Relaxed surfaces of AlMnCo3Fe7 (Pmm2)

Miller indices refer to the conventional cell with roughly a = 4.0 Å, b = 4.0 Å, c = 17.6 Å. A slab's termination, or an adsorbate's site, needn't be the most stable one. Unless it was free, the lattice is the bulk crystal's, which may come from another functional.

A (001) slab with H added as an adsorbate (8 Al, 24 Co, 56 Fe, 1 H and 8 Mn atoms, net moment 0.5 μB), relaxed in r2SCAN with the first 84 atoms held:
97
Lattice="4.014 4.0209 0 -4.014 4.0209 0 0 0 47.7866" pbc="T T F"
Mn -2.007 2.01 5.907
Mn 2.007 2.01 5.907
Al 0 0 6.014
Al 0 4.021 6.014
Co 0 2.01 7.386
Co -2.007 4.021 7.386
Co 2.007 4.021 7.386
Co 0 6.031 7.386
Fe 0 0 8.773
Fe -2.007 2.01 8.769
Fe 2.007 2.01 8.769
Fe 0 4.021 8.773
Fe 0 2.01 10.239
Fe -2.007 4.021 10.241
Fe 2.007 4.021 10.241
Fe 0 6.031 10.239
Fe 0 0 11.696
Fe -2.007 2.01 11.698
Fe 2.007 2.01 11.698
Fe 0 4.021 11.696
Co 0 2.01 13.096
Co -2.007 4.021 13.095
Co 2.007 4.021 13.095
Co 0 6.031 13.096
Fe 0 0 14.502
Fe -2.007 2.01 14.501
Fe 2.007 2.01 14.501
Fe 0 4.021 14.502
Fe 0 2.01 15.96
Fe -2.007 4.021 15.952
Fe 2.007 4.021 15.952
Fe 0 6.031 15.96
Fe 0 0 17.409
Fe -2.007 2.01 17.407
Fe 2.007 2.01 17.407
Fe 0 4.021 17.409
Co 0 2.01 18.828
Co -2.007 4.021 18.822
Co 2.007 4.021 18.822
Co 0 6.031 18.828
Fe 0 0 20.202
Fe -2.007 2.01 20.203
Fe 2.007 2.01 20.203
Fe 0 4.021 20.202
Al 0 2.01 21.705
Al 0 6.031 21.705
Mn -2.007 4.021 21.823
Mn 2.007 4.021 21.823
Mn -2.007 2.01 23.464
Mn 2.007 2.01 23.464
Al 0 0 23.566
Al 0 4.021 23.566
Co 0 2.01 24.965
Co -2.007 4.021 24.967
Co 2.007 4.021 24.967
Co 0 6.031 24.965
Fe 0 0 26.341
Fe -2.007 2.01 26.349
Fe 2.007 2.01 26.349
Fe 0 4.021 26.341
Fe 0 2.01 27.813
Fe -2.007 4.021 27.814
Fe 2.007 4.021 27.814
Fe 0 6.031 27.813
Fe 0 0 29.27
Fe -2.007 2.01 29.272
Fe 2.007 2.01 29.272
Fe 0 4.021 29.27
Co 0 2.01 30.67
Co -2.007 4.021 30.668
Co 2.007 4.021 30.668
Co 0 6.031 30.67
Fe 0 0 32.075
Fe -2.007 2.01 32.075
Fe 2.007 2.01 32.075
Fe 0 4.021 32.075
Fe 0 2.01 33.533
Fe -2.007 4.021 33.525
Fe 2.007 4.021 33.525
Fe 0 6.031 33.533
Fe 0 0 34.983
Fe -2.007 2.01 34.981
Fe 2.007 2.01 34.981
Fe 0 4.021 34.983
Co 0 2.002 36.4
Co -2.017 4.021 36.401
Co 2.017 4.021 36.401
Co 0 6.04 36.4
Fe 0 4.021 37.737
Fe 0 0 37.835
Fe -2.007 2.01 37.768
Fe 2.007 2.01 37.768
Al 0 2.09 39.234
Al 0 5.952 39.234
Mn -1.992 4.021 39.378
Mn 1.992 4.021 39.378
H 0 0 39.606

A (001) slab with H added as an adsorbate (8 Al, 24 Co, 56 Fe, 1 H and 8 Mn atoms, net moment 0.1 μB), relaxed in r2SCAN with the first 84 atoms held:
97
Lattice="4.014 4.0209 0 -4.014 4.0209 0 0 0 47.7866" pbc="T T F"
Mn -2.007 4.021 5.91
Mn 2.007 4.021 5.91
Al 0 2.01 6.029
Al 0 6.031 6.029
Fe 0 0 7.513
Fe -2.007 2.01 7.513
Fe 2.007 2.01 7.513
Fe 0 4.021 7.513
Co 0 2.01 8.892
Co -2.007 4.021 8.884
Co 2.007 4.021 8.884
Co 0 6.031 8.892
Fe 0 0 10.304
Fe -2.007 2.01 10.306
Fe 2.007 2.01 10.306
Fe 0 4.021 10.304
Fe 0 2.01 11.753
Fe -2.007 4.021 11.761
Fe 2.007 4.021 11.761
Fe 0 6.031 11.753
Fe 0 0 13.211
Fe -2.007 2.01 13.212
Fe 2.007 2.01 13.212
Fe 0 4.021 13.211
Co 0 2.01 14.617
Co -2.007 4.021 14.618
Co 2.007 4.021 14.618
Co 0 6.031 14.617
Fe 0 0 16.017
Fe -2.007 2.01 16.015
Fe 2.007 2.01 16.015
Fe 0 4.021 16.017
Fe 0 2.01 17.474
Fe -2.007 4.021 17.472
Fe 2.007 4.021 17.472
Fe 0 6.031 17.474
Fe 0 0 18.945
Fe -2.007 2.01 18.938
Fe 2.007 2.01 18.938
Fe 0 4.021 18.945
Co 0 2.01 20.322
Co -2.007 4.021 20.319
Co 2.007 4.021 20.319
Co 0 6.031 20.322
Al 0 0 21.721
Al 0 4.021 21.721
Mn -2.007 2.01 21.823
Mn 2.007 2.01 21.823
Mn -2.007 4.021 23.464
Mn 2.007 4.021 23.464
Al 0 2.01 23.581
Al 0 6.031 23.581
Fe 0 0 25.084
Fe -2.007 2.01 25.084
Fe 2.007 2.01 25.084
Fe 0 4.021 25.084
Co 0 2.01 26.459
Co -2.007 4.021 26.464
Co 2.007 4.021 26.464
Co 0 6.031 26.459
Fe 0 0 27.877
Fe -2.007 2.01 27.879
Fe 2.007 2.01 27.879
Fe 0 4.021 27.877
Fe 0 2.01 29.327
Fe -2.007 4.021 29.335
Fe 2.007 4.021 29.335
Fe 0 6.031 29.327
Fe 0 0 30.785
Fe -2.007 2.01 30.785
Fe 2.007 2.01 30.785
Fe 0 4.021 30.785
Co 0 2.01 32.19
Co -2.007 4.021 32.192
Co 2.007 4.021 32.192
Co 0 6.031 32.19
Fe 0 0 33.59
Fe -2.007 2.01 33.589
Fe 2.007 2.01 33.589
Fe 0 4.021 33.59
Fe 0 2.01 35.048
Fe -2.007 4.021 35.046
Fe 2.007 4.021 35.046
Fe 0 6.031 35.048
Fe 0 0.009 36.506
Fe -2 2.01 36.509
Fe 2 2.01 36.509
Fe 0 4.012 36.506
Co -2.007 4.022 37.908
Co 2.007 4.02 37.908
Co -0.001 6.031 37.87
Co -0.001 2.01 37.966
Al -0.001 4.095 39.245
Al -0.001 7.968 39.245
Mn -1.97 6.031 39.393
Mn 1.971 6.031 39.391
H -0.028 2.01 39.664

A (001) slab with N added as an adsorbate (8 Al, 24 Co, 56 Fe, 8 Mn and 1 N atoms, net moment 0.9 μB), relaxed in r2SCAN with the first 84 atoms held:
97
Lattice="4.014 4.0209 0 -4.014 4.0209 0 0 0 47.7866" pbc="T T F"
Mn -2.007 4.021 5.91
Mn 2.007 4.021 5.91
Al 0 2.01 6.029
Al 0 6.031 6.029
Fe 0 0 7.513
Fe -2.007 2.01 7.513
Fe 2.007 2.01 7.513
Fe 0 4.021 7.513
Co 0 2.01 8.892
Co -2.007 4.021 8.884
Co 2.007 4.021 8.884
Co 0 6.031 8.892
Fe 0 0 10.304
Fe -2.007 2.01 10.306
Fe 2.007 2.01 10.306
Fe 0 4.021 10.304
Fe 0 2.01 11.753
Fe -2.007 4.021 11.761
Fe 2.007 4.021 11.761
Fe 0 6.031 11.753
Fe 0 0 13.211
Fe -2.007 2.01 13.212
Fe 2.007 2.01 13.212
Fe 0 4.021 13.211
Co 0 2.01 14.617
Co -2.007 4.021 14.618
Co 2.007 4.021 14.618
Co 0 6.031 14.617
Fe 0 0 16.017
Fe -2.007 2.01 16.015
Fe 2.007 2.01 16.015
Fe 0 4.021 16.017
Fe 0 2.01 17.474
Fe -2.007 4.021 17.472
Fe 2.007 4.021 17.472
Fe 0 6.031 17.474
Fe 0 0 18.945
Fe -2.007 2.01 18.938
Fe 2.007 2.01 18.938
Fe 0 4.021 18.945
Co 0 2.01 20.322
Co -2.007 4.021 20.319
Co 2.007 4.021 20.319
Co 0 6.031 20.322
Al 0 0 21.721
Al 0 4.021 21.721
Mn -2.007 2.01 21.823
Mn 2.007 2.01 21.823
Mn -2.007 4.021 23.464
Mn 2.007 4.021 23.464
Al 0 2.01 23.581
Al 0 6.031 23.581
Fe 0 0 25.084
Fe -2.007 2.01 25.084
Fe 2.007 2.01 25.084
Fe 0 4.021 25.084
Co 0 2.01 26.459
Co -2.007 4.021 26.464
Co 2.007 4.021 26.464
Co 0 6.031 26.459
Fe 0 0 27.877
Fe -2.007 2.01 27.879
Fe 2.007 2.01 27.879
Fe 0 4.021 27.877
Fe 0 2.01 29.327
Fe -2.007 4.021 29.335
Fe 2.007 4.021 29.335
Fe 0 6.031 29.327
Fe 0 0 30.785
Fe -2.007 2.01 30.785
Fe 2.007 2.01 30.785
Fe 0 4.021 30.785
Co 0 2.01 32.19
Co -2.007 4.021 32.192
Co 2.007 4.021 32.192
Co 0 6.031 32.19
Fe 0 0 33.59
Fe -2.007 2.01 33.589
Fe 2.007 2.01 33.589
Fe 0 4.021 33.59
Fe 0 2.01 35.048
Fe -2.007 4.021 35.046
Fe 2.007 4.021 35.046
Fe 0 6.031 35.048
Fe 0 4.047 36.526
Fe -1.985 6.031 36.523
Fe 1.985 6.031 36.523
Fe 0 8.015 36.526
Co 0 2.01 37.775
Co -2.007 4.021 37.895
Co 2.007 4.021 37.895
Co 0 6.031 37.974
Al 0 0.101 39.339
Al 0 3.92 39.339
Mn -1.983 2.01 39.425
Mn 1.983 2.01 39.425
N 0 2.01 39.867

A (001) slab with N added as an adsorbate (8 Al, 24 Co, 56 Fe, 8 Mn and 1 N atoms, net moment 0.6 μB), relaxed in r2SCAN with the first 84 atoms held:
97
Lattice="4.014 4.0209 0 -4.014 4.0209 0 0 0 47.7866" pbc="T T F"
Mn -2.007 2.01 5.907
Mn 2.007 2.01 5.907
Al 0 0 6.014
Al 0 4.021 6.014
Co 0 2.01 7.386
Co -2.007 4.021 7.386
Co 2.007 4.021 7.386
Co 0 6.031 7.386
Fe 0 0 8.773
Fe -2.007 2.01 8.769
Fe 2.007 2.01 8.769
Fe 0 4.021 8.773
Fe 0 2.01 10.239
Fe -2.007 4.021 10.241
Fe 2.007 4.021 10.241
Fe 0 6.031 10.239
Fe 0 0 11.696
Fe -2.007 2.01 11.698
Fe 2.007 2.01 11.698
Fe 0 4.021 11.696
Co 0 2.01 13.096
Co -2.007 4.021 13.095
Co 2.007 4.021 13.095
Co 0 6.031 13.096
Fe 0 0 14.502
Fe -2.007 2.01 14.501
Fe 2.007 2.01 14.501
Fe 0 4.021 14.502
Fe 0 2.01 15.96
Fe -2.007 4.021 15.952
Fe 2.007 4.021 15.952
Fe 0 6.031 15.96
Fe 0 0 17.409
Fe -2.007 2.01 17.407
Fe 2.007 2.01 17.407
Fe 0 4.021 17.409
Co 0 2.01 18.828
Co -2.007 4.021 18.822
Co 2.007 4.021 18.822
Co 0 6.031 18.828
Fe 0 0 20.202
Fe -2.007 2.01 20.203
Fe 2.007 2.01 20.203
Fe 0 4.021 20.202
Al 0 2.01 21.705
Al 0 6.031 21.705
Mn -2.007 4.021 21.823
Mn 2.007 4.021 21.823
Mn -2.007 2.01 23.464
Mn 2.007 2.01 23.464
Al 0 0 23.566
Al 0 4.021 23.566
Co 0 2.01 24.965
Co -2.007 4.021 24.967
Co 2.007 4.021 24.967
Co 0 6.031 24.965
Fe 0 0 26.341
Fe -2.007 2.01 26.349
Fe 2.007 2.01 26.349
Fe 0 4.021 26.341
Fe 0 2.01 27.813
Fe -2.007 4.021 27.814
Fe 2.007 4.021 27.814
Fe 0 6.031 27.813
Fe 0 0 29.27
Fe -2.007 2.01 29.272
Fe 2.007 2.01 29.272
Fe 0 4.021 29.27
Co 0 2.01 30.67
Co -2.007 4.021 30.668
Co 2.007 4.021 30.668
Co 0 6.031 30.67
Fe 0 0 32.075
Fe -2.007 2.01 32.075
Fe 2.007 2.01 32.075
Fe 0 4.021 32.075
Fe 0 2.01 33.533
Fe -2.007 4.021 33.525
Fe 2.007 4.021 33.525
Fe 0 6.031 33.533
Fe 0 0 34.983
Fe -2.007 2.01 34.981
Fe 2.007 2.01 34.981
Fe 0 4.021 34.983
Co -0.015 2.01 36.398
Co -2.007 4.004 36.403
Co 2.007 4.038 36.403
Co 0.015 6.031 36.398
Fe 2.007 2.01 37.681
Fe 0 0 37.779
Fe -2.007 2.01 37.846
Fe 0 4.021 37.779
Al 0.103 2.01 39.338
Al -0.105 6.031 39.339
Mn 2.007 3.985 39.433
Mn -2.007 4.056 39.433
N 2.006 2.01 39.851

A (001) slab (8 Al, 24 Co, 56 Fe and 8 Mn atoms, net moment 0.6 μB), relaxed in r2SCAN with the first 84 atoms held:
96
Lattice="4.014 4.0209 0 -4.014 4.0209 0 0 0 47.7866" pbc="T T F"
Mn -2.007 2.01 5.907
Mn 2.007 2.01 5.907
Al 0 0 6.014
Al 0 4.021 6.014
Co 0 2.01 7.386
Co -2.007 4.021 7.386
Co 2.007 4.021 7.386
Co 0 6.031 7.386
Fe 0 0 8.773
Fe -2.007 2.01 8.769
Fe 2.007 2.01 8.769
Fe 0 4.021 8.773
Fe 0 2.01 10.239
Fe -2.007 4.021 10.241
Fe 2.007 4.021 10.241
Fe 0 6.031 10.239
Fe 0 0 11.696
Fe -2.007 2.01 11.698
Fe 2.007 2.01 11.698
Fe 0 4.021 11.696
Co 0 2.01 13.096
Co -2.007 4.021 13.095
Co 2.007 4.021 13.095
Co 0 6.031 13.096
Fe 0 0 14.502
Fe -2.007 2.01 14.501
Fe 2.007 2.01 14.501
Fe 0 4.021 14.502
Fe 0 2.01 15.96
Fe -2.007 4.021 15.952
Fe 2.007 4.021 15.952
Fe 0 6.031 15.96
Fe 0 0 17.409
Fe -2.007 2.01 17.407
Fe 2.007 2.01 17.407
Fe 0 4.021 17.409
Co 0 2.01 18.828
Co -2.007 4.021 18.822
Co 2.007 4.021 18.822
Co 0 6.031 18.828
Fe 0 0 20.202
Fe -2.007 2.01 20.203
Fe 2.007 2.01 20.203
Fe 0 4.021 20.202
Al 0 2.01 21.705
Al 0 6.031 21.705
Mn -2.007 4.021 21.823
Mn 2.007 4.021 21.823
Mn -2.007 2.01 23.464
Mn 2.007 2.01 23.464
Al 0 0 23.566
Al 0 4.021 23.566
Co 0 2.01 24.965
Co -2.007 4.021 24.967
Co 2.007 4.021 24.967
Co 0 6.031 24.965
Fe 0 0 26.341
Fe -2.007 2.01 26.349
Fe 2.007 2.01 26.349
Fe 0 4.021 26.341
Fe 0 2.01 27.813
Fe -2.007 4.021 27.814
Fe 2.007 4.021 27.814
Fe 0 6.031 27.813
Fe 0 0 29.27
Fe -2.007 2.01 29.272
Fe 2.007 2.01 29.272
Fe 0 4.021 29.27
Co 0 2.01 30.67
Co -2.007 4.021 30.668
Co 2.007 4.021 30.668
Co 0 6.031 30.67
Fe 0 0 32.075
Fe -2.007 2.01 32.075
Fe 2.007 2.01 32.075
Fe 0 4.021 32.075
Fe 0 2.01 33.533
Fe -2.007 4.021 33.525
Fe 2.007 4.021 33.525
Fe 0 6.031 33.533
Fe 0 0 34.983
Fe -2.007 2.01 34.981
Fe 2.007 2.01 34.981
Fe 0 4.021 34.983
Co -0.001 2.01 36.396
Co -2.007 4.02 36.405
Co 2.007 4.022 36.405
Co 0.001 6.031 36.396
Fe 0 0 37.775
Fe -2.007 2.01 37.776
Fe 2.007 2.01 37.774
Fe 0 4.021 37.775
Al -0.001 2.01 39.259
Al 0 6.031 39.259
Mn -2.007 4.024 39.382
Mn 2.007 4.018 39.382
